Relaxed point defects in Ag2SnTe2Se (Cmc21)

Each is one defect in a periodic cell, named by the atoms that it adds and removes. Nearby atoms may have rearranged, and its site needn't be the most stable one. Unless it was free, the lattice is the bulk crystal's, which may come from another functional.

One interstitial Cd atom (Ag16CdSe8Sn8Te16, charge +2), relaxed in r2SCAN+rVV10:
49
Lattice="0 -7.6246 7.2447 0 -7.6246 -7.2447 13.4554 0 0" pbc="T T T"
Se 13.449 -10.228 -4.638
Se 6.742 -6.25 -4.594
Te 9.015 -9.95 -4.454
Te 2.287 -6.197 -4.543
Te 11.193 -6.229 -4.497
Te 4.452 -9.956 -4.427
Sn 0.013 -4.961 -3.675
Ag 1.911 -8.745 -3.622
Sn 6.735 -8.644 -3.584
Ag 4.61 -5.028 -3.555
Ag 8.885 -4.981 -3.607
Ag 11.557 -8.77 -3.547
Se 13.443 -12.683 -0.986
Se 6.726 -9.009 -0.963
Se 13.45 -5.071 -1.011
Se 6.729 -1.244 -0.961
Te 4.448 -12.797 -0.891
Te 8.998 -12.831 -0.92
Te 2.268 -8.985 -0.926
Te 11.184 -8.96 -0.863
Te 8.962 -5.205 -0.873
Te 2.238 -1.348 -0.9
Te 11.222 -1.325 -0.888
Te 4.471 -5.201 -0.826
Sn 6.723 -6.585 -0.067
Ag 2.097 -13.985 -0.03
Sn 6.719 -14.018 -0.035
Ag 11.345 -13.974 0.022
Ag 8.889 -10.258 0.001
Sn 0.003 -10.238 -0.046
Ag 4.56 -10.22 0.047
Ag 2.055 -6.412 0.011
Ag 11.371 -6.365 0.032
Ag 4.528 -2.556 0.005
Ag 8.944 -2.57 -0.015
Sn 13.453 -2.65 -0.047
Cd 6.733 -3.645 1.33
Se 0.024 -10.147 2.621
Se 6.733 -6.333 2.58
Te 8.999 -10.024 2.72
Te 2.282 -6.233 2.729
Te 4.464 -10.069 2.765
Te 11.19 -6.273 2.757
Ag 11.363 -8.883 3.619
Ag 2.13 -8.829 3.606
Sn 6.728 -8.847 3.617
Sn 0.002 -5.03 3.595
Ag 4.615 -5.008 3.628
Ag 8.87 -5.008 3.596

One interstitial Cd atom (Ag16CdSe8Sn8Te16), relaxed in r2SCAN+rVV10:
49
Lattice="0 -7.6246 7.2447 0 -7.6246 -7.2447 13.4554 0 0" pbc="T T T"
Se 0.017 -10.236 -4.689
Se 6.707 -6.262 -4.573
Te 11.18 -6.24 -4.558
Te 2.294 -6.168 -4.52
Te 9.093 -9.855 -4.3
Te 4.375 -9.963 -4.232
Ag 8.86 -4.866 -3.755
Sn 13.443 -4.99 -3.696
Ag 4.646 -4.796 -3.704
Ag 1.809 -8.678 -3.549
Ag 11.711 -8.705 -3.499
Sn 6.714 -8.642 -3.53
Te 8.929 -12.975 -0.965
Se 0.023 -12.701 -1.009
Te 9.066 -5.182 -1.021
Te 4.389 -5.146 -0.992
Se 13.446 -5.109 -1.017
Te 2.222 -1.346 -0.961
Te 11.241 -1.327 -0.957
Te 4.521 -12.938 -0.884
Te 2.286 -9.051 -0.88
Te 11.17 -9.05 -0.855
Se 6.751 -8.875 -0.924
Se 6.723 -1.565 -0.556
Sn 6.721 -6.359 -0.216
Sn 13.454 -2.652 -0.104
Sn 6.729 -14.276 0.03
Ag 2.107 -14.013 0.01
Ag 11.363 -13.966 -0.045
Ag 8.834 -10.405 -0.031
Sn 0.004 -10.268 -0.026
Ag 4.656 -10.322 -0.015
Ag 2.098 -6.437 -0.03
Ag 11.36 -6.431 0.014
Ag 9.161 -2.691 0.143
Ag 4.302 -2.651 0.207
Cd 6.743 -3.491 1.478
Se 6.728 -6.013 2.348
Se 13.447 -10.166 2.638
Te 4.649 -9.853 2.682
Te 8.8 -9.909 2.654
Te 2.234 -6.332 2.711
Te 11.186 -6.329 2.756
Ag 2.212 -9.002 3.525
Ag 11.212 -9.014 3.523
Ag 4.526 -5.097 3.626
Ag 8.918 -4.956 3.551
Sn 13.448 -5.047 3.559
Sn 6.753 -8.41 3.932

One interstitial Cd atom (Ag16CdSe8Sn8Te16, charge +1, atomic moments summing to 0.7 μB), loosely relaxed in r2SCAN+rVV10:
49
Lattice="0 -7.6246 7.2447 0 -7.6246 -7.2447 13.4554 0 0" pbc="T T T"
Se 0.003 -10.236 -4.651
Se 6.721 -6.271 -4.593
Te 2.287 -6.169 -4.541
Te 11.194 -6.241 -4.532
Te 9.05 -9.877 -4.397
Te 4.41 -9.961 -4.333
Ag 8.87 -4.978 -3.662
Sn 13.453 -4.971 -3.684
Ag 1.885 -8.701 -3.613
Ag 4.628 -4.943 -3.61
Ag 11.613 -8.744 -3.524
Sn 6.718 -8.648 -3.544
Se 0.006 -12.697 -0.996
Se 13.447 -5.096 -1.013
Te 8.972 -12.899 -0.939
Te 4.474 -12.841 -0.864
Te 2.266 -9.012 -0.923
Te 11.182 -9.007 -0.858
Se 6.746 -8.923 -0.927
Te 4.423 -5.17 -0.903
Te 9.018 -5.182 -0.936
Te 2.236 -1.366 -0.916
Te 11.234 -1.339 -0.918
Se 6.721 -1.369 -0.798
Sn 6.722 -6.445 -0.121
Sn 13.454 -2.666 -0.061
Sn 6.722 -14.127 -0.013
Ag 2.099 -14.02 -0.019
Ag 11.359 -13.988 -0.014
Sn 0.007 -10.257 -0.034
Ag 8.865 -10.327 -0.03
Ag 4.605 -10.235 -0.003
Ag 2.079 -6.431 -0.007
Ag 11.361 -6.403 0.019
Ag 4.462 -2.602 0.118
Ag 9.012 -2.614 0.057
Cd 6.748 -3.579 1.4
Se 6.733 -6.131 2.479
Se 0.008 -10.152 2.632
Te 4.52 -10.007 2.713
Te 8.936 -10.028 2.685
Te 2.261 -6.273 2.721
Te 11.185 -6.29 2.751
Ag 2.157 -8.893 3.585
Ag 11.298 -8.923 3.58
Ag 8.911 -4.952 3.58
Sn 13.452 -5.041 3.585
Sn 6.739 -8.686 3.705
Ag 4.557 -5.045 3.659
